Relaxed structures from a DFT study of interstitial O in amorphous In-Ga oxide (In:Ga = 3:1)

They can include metastable forms and reference structures, such as a clean host or a free molecule. Learned potentials proposed many of the starting structures, and made any amorphous part.

A periodic cell (Ga18In54O109), relaxed in r2SCAN:
181
Lattice="13.2593 0 0 0 13.2593 0 0 0 13.2593" pbc="T T T"
O 1.573 7.756 0.133
In 4.859 10.491 0.053
O 9.756 12.446 0.122
In 4.386 1.283 0.33
O 2.052 2.332 0.308
Ga 5.32 4.512 0.435
O 0.211 0.001 0.535
In 3.459 7.081 0.531
In 8.475 10.636 0.461
O 0.224 4.754 0.758
O 5.353 6.283 0.837
O 11.436 6.807 0.818
In 11.595 11.459 0.834
O 7.185 4.116 0.943
Ga 1.928 4.035 0.953
O 10.322 9.736 1.012
Ga 1.54 11.954 1.038
O 10.119 4.478 1.197
O 8.728 6.728 1.206
In 6.828 7.616 1.164
O 3.136 13.129 1.232
O 0.169 10.641 1.443
O 5.999 0.531 1.542
O 4.762 3.068 1.47
O 11.713 2.116 1.554
O 8.675 1.171 1.859
Ga 8.417 5.031 2.09
O 4.61 10.604 2.066
In 6.916 2.333 2.158
In 12.059 5.155 2.287
In 10.378 8.072 2.27
O 7.823 11.302 2.315
In 12.907 0.663 2.479
O 2.565 4.607 2.585
O 3.238 7.436 2.599
In 5.879 12.078 2.825
O 11.238 12.52 2.756
In 10.17 2.502 2.867
O 6.212 8.475 2.896
Ga 2.857 0.246 3.007
O 1.293 12.467 2.96
In 8.989 12.766 3.149
O 0.264 6.431 3.21
O 8.433 3.565 3.258
Ga 2.061 6.22 3.355
O 10.778 6.38 3.549
In 4.171 9.06 3.52
O 2.494 1.912 3.588
In 4.024 3.336 3.558
O 11.757 9.079 3.64
In 0.18 10.467 3.551
O 7.704 5.959 3.738
O 11.598 3.782 3.792
O 8.909 8.475 3.946
O 6.059 2.496 4.013
O 4.298 12.99 4.011
O 1.998 9.573 4.185
Ga 7.112 7.74 4.305
O 9.91 1.078 4.43
O 5.05 4.964 4.369
O 7.052 12.864 4.414
O 12.645 1.133 4.482
In 12.449 6.998 4.903
In 10.245 9.786 4.867
Ga 11.336 12.987 4.892
In 6.929 4.228 4.987
O 9.633 11.768 4.969
Ga 12.581 2.938 5.079
In 9.434 6.05 5.13
O 4.665 10.373 5.073
O 12.577 11.572 5.14
O 2.458 6.189 5.157
O 5.256 7.753 5.218
O 1.088 3.304 5.309
In 5.827 1.058 5.526
Ga 4.303 6.2 5.476
Ga 2.288 1.954 5.649
In 3.433 11.921 5.634
O 4.108 2.366 5.719
O 2.003 0.184 5.939
O 8.836 4.116 5.946
Ga 1.668 9.093 5.937
O 13.182 8.576 6.007
O 7.859 7.269 6.056
In 9.456 2.066 6.19
O 12.925 5.357 6.2
In 7.803 11.954 6.18
O 10.829 6.94 6.389
O 11.429 2.902 6.534
O 7.026 6.184 6.64
O 7.691 0.786 6.729
In 1.594 4.832 6.728
O 1.891 10.86 6.722
O 11.326 0.049 6.807
In 5.159 9.313 6.815
O 7.187 10.046 6.771
In 0.37 12.502 6.806
O 5.046 12.771 6.76
O 6.414 3.266 6.902
O 10.305 9.806 6.903
O 3.024 8.45 7.036
O 4.022 5.384 7.131
O 2.339 2.899 7.545
In 4.458 3.377 7.628
In 11.429 4.975 7.576
In 11.787 8.507 7.764
In 10.857 11.625 8.056
O 8.747 11.89 8.208
O 9.508 2.034 8.313
In 7.912 3.755 8.291
O 12.894 11.274 8.338
In 11.686 1.64 8.374
Ga 6.964 6.85 8.395
O 5.415 7.88 8.427
In 8.555 9.671 8.362
O 0.339 0.715 8.504
O 9.556 4.944 8.535
In 3.402 6.913 8.498
O 4.356 10.53 8.477
Ga 4.634 12.379 8.49
O 1.635 5.795 8.588
O 0.424 8.698 8.631
In 2.107 9.985 8.661
In 8.061 0.637 8.924
O 12.213 3.574 8.993
O 11.697 6.655 9.079
O 8.443 7.674 9.148
O 3.031 12.95 9.134
In 2.142 1.617 9.252
O 6.725 5.258 9.262
O 10.627 9.697 9.348
O 5.978 13.21 9.521
O 4.244 2.562 9.551
O 11.186 13.098 9.732
In 0.411 7.036 9.769
O 7.175 2.455 9.865
O 2.881 8.46 10.022
O 6.992 9.891 9.95
O 4.043 5.845 10.204
In 9.927 6.064 10.182
In 13.177 12.292 10.175
In 4.936 9.006 10.353
O 1.538 10.84 10.498
Ga 5.487 1.607 10.583
O 1.578 2.994 10.716
In 12.919 3.931 10.839
Ga 5.777 5.728 10.771
In 6.732 11.708 10.892
O 8.302 13.109 10.896
In 2.785 4.555 11.063
O 6.223 7.442 11.139
O 1.244 0.299 11.207
O 4.734 10.994 11.245
In 2.973 12.296 11.224
O 0.858 5.631 11.277
In 8.018 8.499 11.277
In 11.182 9.291 11.349
In 10.127 12.247 11.316
O 13.011 8.27 11.509
O 4.114 0.731 11.634
O 9.219 10.285 11.65
O 9.919 7.56 11.73
O 8.64 5.298 11.771
In 7.68 3.428 11.864
O 5.69 4.301 11.886
O 11.294 4.96 11.882
O 11.965 11.261 11.856
O 12.494 2.226 11.973
In 1.856 9.253 11.962
O 6.367 1.746 12.339
O 9.188 2.133 12.427
Ga 0.77 1.411 12.605
O 4.031 8.709 12.561
In 13.186 6.617 12.945
Ga 9.978 5.986 13.045
O 2.53 11.048 13.001
O 6.784 11.865 12.966
In 10.924 2.979 13.069
O 3.205 4.967 13.115
O 7.05 9.164 13.133
In 7.942 0.49 13.154

A periodic cell (Ga18In54O109), relaxed in HSE06:
181
Lattice="13.2593 0 0 0 13.2593 0 0 0 13.2593" pbc="T T T"
O 1.574 7.765 0.098
In 4.794 10.512 0.055
O 9.754 12.431 0.099
In 4.4 1.292 0.33
O 2.049 2.372 0.282
Ga 5.352 4.528 0.447
O 0.222 0.026 0.532
In 3.453 7.098 0.544
In 8.465 10.634 0.452
O 0.231 4.795 0.778
O 5.349 6.3 0.831
O 11.436 6.817 0.817
In 11.567 11.419 0.829
Ga 1.928 4.059 0.956
O 7.187 4.111 0.969
O 10.291 9.734 1.04
Ga 1.531 11.981 1.036
O 10.134 4.491 1.193
O 8.723 6.719 1.216
In 6.834 7.618 1.168
O 3.139 13.154 1.231
O 11.676 2.092 1.549
O 4.763 3.083 1.455
O 0.153 10.676 1.451
O 5.986 0.552 1.553
O 8.668 1.153 1.862
Ga 8.432 5.023 2.093
O 4.643 10.593 2.066
In 6.933 2.329 2.165
In 12.059 5.171 2.292
In 10.383 8.072 2.281
O 7.821 11.323 2.297
In 12.864 0.633 2.458
O 2.581 4.61 2.587
O 3.22 7.449 2.605
O 11.216 12.503 2.736
In 5.887 12.092 2.801
In 10.178 2.488 2.886
O 6.205 8.441 2.903
O 1.29 12.495 2.944
Ga 2.859 0.254 3.007
In 8.995 12.757 3.146
O 8.453 3.551 3.248
O 0.27 6.413 3.246
Ga 2.068 6.21 3.372
In 4.053 3.346 3.543
In 4.178 9.054 3.523
In 0.17 10.472 3.547
O 2.556 1.921 3.612
O 10.792 6.39 3.561
O 11.743 9.106 3.637
O 7.716 5.94 3.747
O 11.618 3.775 3.771
O 8.909 8.474 3.936
O 6.074 2.49 4.016
O 4.291 12.956 4.003
O 1.967 9.574 4.188
Ga 7.116 7.72 4.305
O 9.895 1.07 4.446
O 12.613 1.132 4.445
O 5.065 4.946 4.397
O 7.044 12.836 4.415
In 12.459 6.961 4.931
In 10.232 9.777 4.864
Ga 11.336 12.984 4.902
In 6.941 4.214 4.999
O 9.636 11.758 4.961
Ga 12.58 2.924 5.071
In 9.437 6.05 5.125
O 4.61 10.342 5.093
O 12.599 11.592 5.128
O 2.476 6.149 5.167
O 5.258 7.743 5.228
O 1.082 3.276 5.329
In 5.814 1.017 5.5
Ga 4.315 6.187 5.496
In 3.421 11.919 5.636
Ga 2.316 1.955 5.651
O 4.143 2.339 5.749
O 2 0.185 5.931
O 8.853 4.122 5.922
Ga 1.654 9.104 5.941
O 7.872 7.268 6.045
O 13.18 8.543 6.018
In 9.436 2.081 6.188
O 12.924 5.333 6.228
In 7.823 11.958 6.176
O 10.833 6.908 6.39
O 11.421 2.885 6.522
O 7.67 0.781 6.723
In 1.593 4.818 6.736
O 7.067 6.226 6.655
O 1.887 10.861 6.735
O 11.355 0.024 6.813
In 5.149 9.315 6.82
O 7.172 10.073 6.789
In 0.376 12.509 6.81
O 5.017 12.763 6.758
O 6.441 3.314 6.922
O 10.314 9.797 6.893
O 3.001 8.453 7.049
O 4.041 5.386 7.153
O 2.362 2.918 7.536
In 4.48 3.376 7.624
In 11.417 4.952 7.582
In 11.773 8.485 7.752
In 10.879 11.609 8.06
O 8.776 11.893 8.185
O 9.506 2.011 8.293
In 7.905 3.763 8.324
In 11.686 1.625 8.355
Ga 6.96 6.869 8.41
O 5.405 7.89 8.421
In 8.55 9.69 8.36
O 12.912 11.3 8.35
O 0.347 0.735 8.497
In 3.399 6.915 8.501
O 4.35 10.531 8.485
Ga 4.628 12.38 8.49
O 9.555 4.928 8.555
O 1.624 5.827 8.571
O 0.393 8.708 8.645
In 2.091 9.97 8.663
In 8.064 0.627 8.914
O 12.178 3.554 9
O 11.682 6.644 9.071
O 8.433 7.706 9.145
O 3.039 12.97 9.146
In 2.154 1.636 9.232
O 6.734 5.28 9.28
O 10.627 9.7 9.328
O 4.273 2.509 9.508
O 5.986 13.194 9.52
O 11.198 13.081 9.738
In 0.383 7.035 9.754
O 7.192 2.448 9.868
O 2.894 8.47 10.025
O 6.996 9.915 9.96
O 4.029 5.818 10.191
In 9.937 6.037 10.201
In 13.182 12.3 10.181
In 4.94 9.036 10.328
O 1.549 10.843 10.498
Ga 5.494 1.588 10.575
O 1.583 3.029 10.669
In 12.904 3.92 10.827
Ga 5.758 5.741 10.771
In 6.725 11.717 10.907
O 8.314 13.092 10.873
In 2.731 4.607 11.09
O 6.206 7.463 11.105
O 1.237 0.304 11.211
In 2.968 12.314 11.216
O 0.813 5.635 11.264
In 8.015 8.499 11.267
In 11.18 9.278 11.313
O 4.728 11.001 11.258
In 10.126 12.218 11.303
O 12.995 8.26 11.498
O 9.236 10.265 11.646
O 4.133 0.719 11.65
O 9.912 7.549 11.712
O 8.65 5.279 11.779
In 7.678 3.423 11.857
O 5.714 4.327 11.903
O 11.285 4.951 11.874
In 1.872 9.26 11.949
O 11.955 11.24 11.854
O 12.504 2.258 12
O 6.382 1.74 12.328
O 9.182 2.145 12.442
Ga 0.774 1.424 12.609
O 4.021 8.72 12.581
In 13.181 6.633 12.943
Ga 9.977 5.986 13.05
O 2.523 11.066 13.002
O 6.795 11.875 12.965
In 7.964 0.491 13.144
In 10.916 2.983 13.076
O 3.177 5.011 13.114
O 7.092 9.137 13.13

A periodic cell (Ga18In54O109, charge -1, net moment 1 μB), relaxed in r2SCAN:
181
Lattice="13.2593 0 0 0 13.2593 0 0 0 13.2593" pbc="T T T"
O 7.109 9.122 0.034
O 1.683 7.729 0.145
In 5.039 10.433 0.061
O 9.797 12.453 0.115
In 4.384 1.352 0.327
O 2.115 2.36 0.301
Ga 5.458 4.614 0.438
In 8.598 10.601 0.492
In 3.611 7.115 0.578
O 10.615 9.702 0.623
O 0.249 13.256 0.552
O 0.283 4.756 0.808
O 11.489 6.744 0.764
In 11.709 11.563 0.764
O 7.271 4.079 0.905
O 5.527 6.369 0.939
Ga 1.995 4.065 0.969
O 8.791 6.618 1.118
Ga 1.595 11.951 1.067
O 10.175 4.402 1.249
O 3.165 13.16 1.24
O 6.001 0.569 1.521
O 4.813 3.15 1.454
O 0.215 10.648 1.466
O 11.741 2.068 1.567
In 7.066 7.707 1.551
O 8.691 1.186 1.865
Ga 8.473 5.016 2.086
In 10.645 8.118 2.098
O 4.669 10.592 2.065
In 6.934 2.355 2.159
O 7.825 11.448 2.212
In 12.037 5.157 2.299
In 12.947 0.665 2.521
O 2.576 4.635 2.618
O 3.224 7.45 2.63
O 8.925 9.041 2.836
In 5.88 12.123 2.808
O 11.283 12.494 2.758
In 10.189 2.518 2.86
Ga 2.88 0.274 3.012
O 1.327 12.484 2.978
O 0.212 6.483 3.195
O 6.119 8.412 3.176
In 9.014 12.79 3.166
O 8.44 3.566 3.277
Ga 2.008 6.249 3.347
In 4.044 3.354 3.549
In 4.111 9.102 3.544
O 2.505 1.939 3.578
O 10.715 6.443 3.578
In 0.141 10.49 3.572
O 7.648 5.963 3.692
O 11.722 9.118 3.673
O 11.618 3.78 3.796
O 6.055 2.508 4.01
O 4.305 12.996 4.02
O 1.959 9.576 4.205
O 9.941 1.067 4.424
O 5.029 4.983 4.413
O 7.044 12.859 4.425
O 12.66 1.144 4.514
Ga 6.824 7.512 4.637
In 10.007 9.698 4.758
In 12.379 6.972 4.926
Ga 11.356 12.974 4.906
In 6.933 4.241 4.999
O 8.55 8.206 4.951
O 9.608 11.737 4.956
Ga 12.588 2.958 5.102
O 4.62 10.369 5.119
O 2.346 6.2 5.165
In 9.298 6.157 5.228
O 12.631 11.617 5.163
O 1.102 3.311 5.318
O 5.082 7.714 5.406
Ga 4.158 6.143 5.501
In 5.843 1.08 5.551
In 3.424 11.945 5.647
Ga 2.292 1.966 5.663
O 4.104 2.367 5.722
O 2.007 0.199 5.944
O 8.816 4.065 5.976
O 13.158 8.528 6.034
Ga 1.623 9.1 5.958
In 9.474 2.04 6.189
O 12.887 5.302 6.174
In 7.787 11.926 6.192
O 7.274 6.369 6.309
O 10.796 6.886 6.466
O 11.435 2.88 6.551
O 7.704 0.764 6.731
O 1.885 10.87 6.74
O 11.307 0.041 6.812
In 1.548 4.812 6.78
In 0.384 12.521 6.833
O 5.042 12.779 6.778
O 6.383 3.218 6.884
In 5.091 9.348 6.883
O 10.298 9.812 6.861
O 7.133 10.046 6.852
O 3.905 5.331 7.146
O 2.948 8.474 7.103
O 2.324 2.873 7.571
In 4.443 3.356 7.645
In 11.42 4.952 7.589
In 11.748 8.512 7.772
In 10.866 11.595 8.041
Ga 6.989 6.831 8.081
O 8.748 11.882 8.22
O 9.514 2.017 8.315
In 7.912 3.72 8.25
In 11.685 1.628 8.391
O 5.414 7.828 8.377
In 8.572 9.669 8.397
O 12.908 11.283 8.353
O 0.348 0.714 8.528
O 9.559 4.891 8.526
In 3.37 6.907 8.512
O 4.341 10.532 8.531
Ga 4.634 12.382 8.51
O 1.572 5.833 8.601
O 0.371 8.716 8.672
In 2.064 9.975 8.685
In 8.071 0.626 8.921
O 12.255 3.56 8.992
O 8.404 7.642 9.031
O 6.718 5.296 9.078
O 11.666 6.647 9.1
O 3.036 12.944 9.159
In 2.153 1.611 9.3
O 10.621 9.687 9.394
O 5.992 13.197 9.527
O 4.257 2.531 9.555
O 11.184 13.104 9.71
O 7.176 2.455 9.847
In 0.359 7.06 9.813
In 9.791 6.19 10.05
O 2.885 8.446 10.044
O 6.992 9.852 9.97
O 4.075 5.782 10.141
In 13.193 12.303 10.184
In 4.942 8.997 10.331
O 1.556 10.836 10.527
Ga 5.503 1.588 10.587
Ga 5.84 5.732 10.646
O 1.606 3.017 10.747
In 12.921 3.925 10.854
In 6.775 11.688 10.885
O 8.304 13.125 10.897
In 2.806 4.586 11.113
O 6.207 7.436 11.131
O 1.285 0.301 11.217
O 0.87 5.631 11.286
O 4.776 10.986 11.262
In 3.01 12.274 11.26
In 10.126 12.259 11.293
In 7.964 8.489 11.367
In 11.156 9.31 11.505
O 4.126 0.733 11.647
O 13.015 8.275 11.579
O 9.151 10.314 11.628
O 8.682 5.256 11.665
O 9.881 7.551 11.71
In 7.716 3.403 11.844
O 11.992 11.325 11.808
O 5.767 4.376 11.867
O 12.534 2.189 11.975
O 11.332 4.86 11.977
In 1.908 9.253 12.001
O 6.383 1.749 12.327
O 9.21 2.096 12.43
Ga 0.82 1.416 12.616
O 4.084 8.726 12.562
Ga 9.994 5.924 12.967
In 0.029 6.602 12.983
O 2.554 11.049 13.023
O 6.834 11.828 12.957
In 10.955 2.931 13.078
O 3.272 5.022 13.142
In 7.942 0.468 13.181

A periodic cell (Ga18In54O109, charge -1, net moment 1 μB), relaxed in HSE06:
181
Lattice="13.2593 0 0 0 13.2593 0 0 0 13.2593" pbc="T T T"
O 7.111 9.13 0.041
O 1.661 7.725 0.092
In 5.092 10.394 0.059
O 9.806 12.457 0.087
In 4.398 1.344 0.329
O 2.082 2.377 0.296
Ga 5.482 4.606 0.436
In 8.601 10.619 0.483
O 0.229 13.257 0.549
In 3.574 7.106 0.579
O 10.58 9.713 0.664
O 0.281 4.8 0.837
O 11.471 6.766 0.774
In 11.695 11.538 0.757
O 7.268 4.068 0.933
O 5.493 6.361 0.922
Ga 1.98 4.079 0.96
O 8.76 6.603 1.112
Ga 1.581 11.972 1.065
O 3.154 13.189 1.241
O 10.18 4.415 1.273
O 4.805 3.151 1.431
O 5.997 0.58 1.53
In 7.034 7.677 1.515
O 0.201 10.673 1.486
O 11.712 2.058 1.575
O 8.689 1.172 1.871
Ga 8.479 5.005 2.098
In 10.658 8.133 2.123
O 4.711 10.583 2.052
In 6.95 2.344 2.171
O 7.84 11.453 2.204
In 12.031 5.175 2.311
In 12.902 0.636 2.506
O 2.592 4.641 2.603
O 3.193 7.465 2.622
O 11.258 12.485 2.739
In 5.894 12.129 2.787
In 10.195 2.516 2.884
O 8.928 9.031 2.865
Ga 2.878 0.287 3.013
O 1.32 12.519 2.963
O 0.217 6.462 3.237
O 6.11 8.363 3.152
In 9.029 12.783 3.161
O 8.447 3.546 3.278
Ga 2.015 6.236 3.361
In 4.068 3.372 3.523
In 4.12 9.098 3.525
O 2.569 1.952 3.614
O 10.731 6.459 3.596
In 0.135 10.489 3.575
O 7.662 5.94 3.706
O 11.709 9.154 3.673
O 11.638 3.778 3.792
O 6.056 2.506 4.012
O 4.298 12.962 4.005
O 1.943 9.587 4.208
O 9.93 1.063 4.443
O 5.036 4.966 4.436
O 7.039 12.837 4.421
O 12.634 1.14 4.485
Ga 6.837 7.501 4.626
In 10.009 9.693 4.775
O 8.554 8.206 4.942
Ga 11.355 12.974 4.922
In 6.941 4.236 5.014
In 12.393 6.928 4.96
O 9.613 11.731 4.952
Ga 12.591 2.936 5.098
O 4.576 10.34 5.119
O 2.369 6.163 5.171
In 9.294 6.174 5.233
O 12.65 11.633 5.152
O 1.097 3.285 5.349
O 5.098 7.706 5.404
In 5.826 1.038 5.519
Ga 4.176 6.136 5.522
In 3.411 11.935 5.639
Ga 2.321 1.963 5.671
O 4.139 2.33 5.768
O 2.005 0.195 5.937
O 8.833 4.077 5.956
O 13.159 8.505 6.032
Ga 1.618 9.106 5.959
In 9.457 2.067 6.183
O 12.901 5.296 6.23
In 7.81 11.939 6.184
O 7.278 6.368 6.309
O 11.435 2.865 6.545
O 10.801 6.863 6.468
O 7.677 0.768 6.72
O 11.347 0.014 6.824
In 1.56 4.799 6.797
O 1.886 10.867 6.755
In 0.391 12.521 6.838
O 5.011 12.765 6.77
O 6.403 3.279 6.907
In 5.091 9.351 6.871
O 10.313 9.809 6.863
O 7.126 10.081 6.856
O 2.937 8.472 7.108
O 3.917 5.333 7.167
O 2.344 2.885 7.574
In 4.461 3.352 7.646
In 11.41 4.928 7.602
In 11.741 8.493 7.757
Ga 6.985 6.838 8.07
In 10.889 11.582 8.052
O 8.778 11.892 8.192
O 9.514 1.997 8.29
In 7.905 3.732 8.274
In 11.688 1.61 8.377
O 5.413 7.839 8.362
In 8.568 9.691 8.383
O 12.927 11.296 8.367
O 0.359 0.724 8.524
O 9.554 4.883 8.532
In 3.369 6.914 8.517
O 4.352 10.53 8.531
Ga 4.627 12.383 8.505
O 1.576 5.851 8.607
O 0.352 8.706 8.672
In 2.046 9.957 8.686
In 8.073 0.622 8.903
O 12.211 3.537 9.012
O 8.397 7.669 9.005
O 6.744 5.33 9.109
O 11.635 6.645 9.095
O 3.05 12.957 9.185
In 2.161 1.62 9.291
O 10.613 9.695 9.379
O 4.28 2.493 9.528
O 5.998 13.189 9.519
O 11.204 13.091 9.716
O 7.194 2.451 9.844
In 0.32 7.05 9.802
In 9.747 6.217 10.024
O 2.913 8.462 10.042
O 7.012 9.887 9.973
O 4.069 5.776 10.141
In 13.205 12.301 10.192
In 4.957 9.036 10.281
O 1.572 10.83 10.524
Ga 5.511 1.576 10.582
O 1.603 3.045 10.704
Ga 5.828 5.762 10.654
In 12.897 3.904 10.856
In 6.766 11.713 10.89
O 8.321 13.113 10.867
In 2.746 4.64 11.102
O 6.199 7.478 11.11
O 1.281 0.3 11.225
O 0.816 5.626 11.271
O 4.786 10.977 11.284
In 10.131 12.244 11.28
In 3.012 12.279 11.27
In 7.956 8.519 11.365
In 11.15 9.3 11.465
O 12.971 8.25 11.558
O 9.17 10.303 11.637
O 4.152 0.715 11.663
O 8.713 5.238 11.652
O 9.853 7.556 11.69
In 7.724 3.401 11.825
O 11.983 11.302 11.803
O 5.808 4.407 11.874
O 12.53 2.202 12
O 11.353 4.851 12.031
In 1.948 9.265 12
O 6.405 1.747 12.313
O 9.212 2.118 12.446
Ga 0.807 1.409 12.626
O 4.07 8.728 12.604
O 6.86 11.841 12.949
Ga 9.989 5.928 12.966
In 13.255 6.606 12.969
O 2.523 11.072 13.017
In 10.953 2.945 13.1
O 3.229 5.039 13.117
In 7.974 0.482 13.17

A periodic cell (Ga18In54O109, charge -1, net moment 1 μB), relaxed in HSE06:
181
Lattice="13.2593 0 0 0 13.2593 0 0 0 13.2593" pbc="T T T"
O 7.095 9.123 0.036
O 1.682 7.717 0.091
In 5.125 10.37 0.069
O 9.805 12.437 0.117
In 4.387 1.345 0.329
O 2.087 2.372 0.306
Ga 5.501 4.6 0.422
In 8.616 10.578 0.53
In 3.605 7.097 0.582
O 10.646 9.696 0.605
O 0.235 13.245 0.565
O 0.291 4.801 0.845
O 11.459 6.737 0.762
In 11.716 11.547 0.761
O 7.276 4.005 0.899
Ga 1.991 4.081 0.95
O 5.523 6.348 0.932
O 8.732 6.474 0.993
Ga 1.593 11.966 1.077
O 3.147 13.194 1.255
O 4.801 3.152 1.423
O 10.2 4.312 1.379
O 5.99 0.564 1.521
In 7.101 7.671 1.544
O 0.215 10.67 1.497
O 11.729 2.033 1.609
O 8.694 1.172 1.879
Ga 8.479 4.956 2.059
In 10.681 8.132 2.098
O 4.702 10.594 2.052
In 6.934 2.319 2.17
O 7.851 11.452 2.233
In 12.032 5.159 2.313
In 12.912 0.625 2.531
O 8.785 8.84 2.506
O 2.596 4.643 2.597
O 3.184 7.468 2.615
In 5.899 12.122 2.793
O 11.27 12.474 2.755
In 10.193 2.54 2.896
Ga 2.882 0.292 3.027
O 1.325 12.516 2.986
O 6.064 8.35 3.142
O 0.216 6.464 3.236
In 9.047 12.791 3.162
O 8.398 3.531 3.289
Ga 2.015 6.236 3.354
In 4.064 3.377 3.517
In 4.104 9.104 3.518
O 2.566 1.955 3.633
O 10.761 6.481 3.583
O 11.647 9.233 3.617
In 0.136 10.515 3.583
O 7.673 5.958 3.678
O 11.647 3.784 3.827
O 6.026 2.491 4.003
O 4.302 12.965 4.018
O 1.933 9.591 4.21
O 5.044 4.965 4.438
O 7.04 12.841 4.424
O 9.938 1.071 4.456
O 12.649 1.122 4.517
Ga 6.836 7.536 4.607
O 8.598 8.297 4.708
In 10.084 9.723 4.857
Ga 11.352 12.979 4.948
In 6.956 4.223 4.967
In 12.412 6.9 4.975
O 9.613 11.738 4.965
Ga 12.596 2.915 5.112
O 4.566 10.342 5.118
O 2.366 6.16 5.166
In 9.299 6.212 5.182
O 12.631 11.619 5.176
O 1.093 3.291 5.371
O 5.097 7.706 5.419
In 5.812 1.028 5.514
Ga 4.173 6.139 5.515
In 3.405 11.937 5.648
Ga 2.321 1.967 5.69
O 4.14 2.321 5.79
O 8.836 4.104 5.929
O 2.002 0.197 5.953
O 13.129 8.537 5.997
Ga 1.603 9.112 5.961
In 9.446 2.091 6.184
In 7.8 11.946 6.188
O 12.919 5.327 6.285
O 7.354 6.507 6.273
O 10.79 6.896 6.438
O 11.436 2.868 6.559
O 7.665 0.782 6.721
O 11.353 0.011 6.848
In 1.576 4.798 6.822
O 7.141 10.069 6.845
O 1.877 10.869 6.759
O 5.018 12.75 6.776
O 6.408 3.322 6.889
In 5.087 9.358 6.867
O 10.317 9.816 6.911
In 0.386 12.526 6.856
O 2.922 8.473 7.107
O 3.903 5.334 7.162
O 2.346 2.887 7.588
In 4.47 3.356 7.648
In 11.404 4.917 7.603
In 11.741 8.492 7.77
Ga 6.99 6.876 8.047
In 10.893 11.593 8.1
O 8.775 11.904 8.191
O 9.506 2.006 8.288
In 7.897 3.739 8.274
In 11.68 1.613 8.394
O 5.41 7.851 8.355
In 8.56 9.721 8.412
O 12.935 11.297 8.389
O 0.355 0.731 8.541
O 9.538 4.906 8.484
In 3.372 6.921 8.518
O 4.35 10.528 8.534
Ga 4.626 12.382 8.513
O 1.588 5.841 8.645
O 0.361 8.687 8.651
In 2.043 9.959 8.692
In 8.069 0.628 8.906
O 12.18 3.541 9.04
O 8.394 7.695 8.995
O 6.74 5.356 9.067
O 11.626 6.652 9.083
O 3.048 12.953 9.191
In 2.165 1.62 9.307
O 10.612 9.713 9.412
O 4.284 2.488 9.524
O 5.997 13.187 9.526
O 11.198 13.1 9.737
O 7.19 2.454 9.834
In 0.309 7.049 9.812
In 9.715 6.247 9.969
O 2.915 8.463 10.044
O 7.009 9.899 9.979
O 4.079 5.774 10.131
In 13.208 12.307 10.213
In 4.956 9.039 10.285
O 1.575 10.825 10.532
Ga 5.507 1.573 10.586
Ga 5.842 5.758 10.637
O 1.596 3.054 10.707
In 12.881 3.89 10.883
In 6.766 11.72 10.91
O 8.324 13.111 10.868
In 2.725 4.666 11.082
O 6.204 7.477 11.091
O 1.289 0.301 11.239
O 0.784 5.623 11.283
O 4.791 10.976 11.296
In 10.127 12.245 11.306
In 3.016 12.272 11.279
In 7.947 8.529 11.379
In 11.149 9.31 11.513
O 8.716 5.215 11.569
O 12.969 8.248 11.565
O 4.143 0.719 11.664
O 9.848 7.549 11.669
O 9.16 10.302 11.662
In 7.734 3.383 11.822
O 11.991 11.323 11.81
O 5.825 4.405 11.858
O 12.53 2.184 12.022
In 1.962 9.263 12.01
O 11.332 4.806 12.082
O 6.407 1.731 12.304
O 9.216 2.092 12.451
Ga 0.81 1.399 12.646
O 4.08 8.724 12.601
Ga 9.978 5.942 12.888
In 0.006 6.614 12.991
O 2.524 11.071 13.022
O 6.875 11.829 12.969
In 10.95 2.91 13.135
O 3.229 5.042 13.101
In 7.971 0.466 13.186
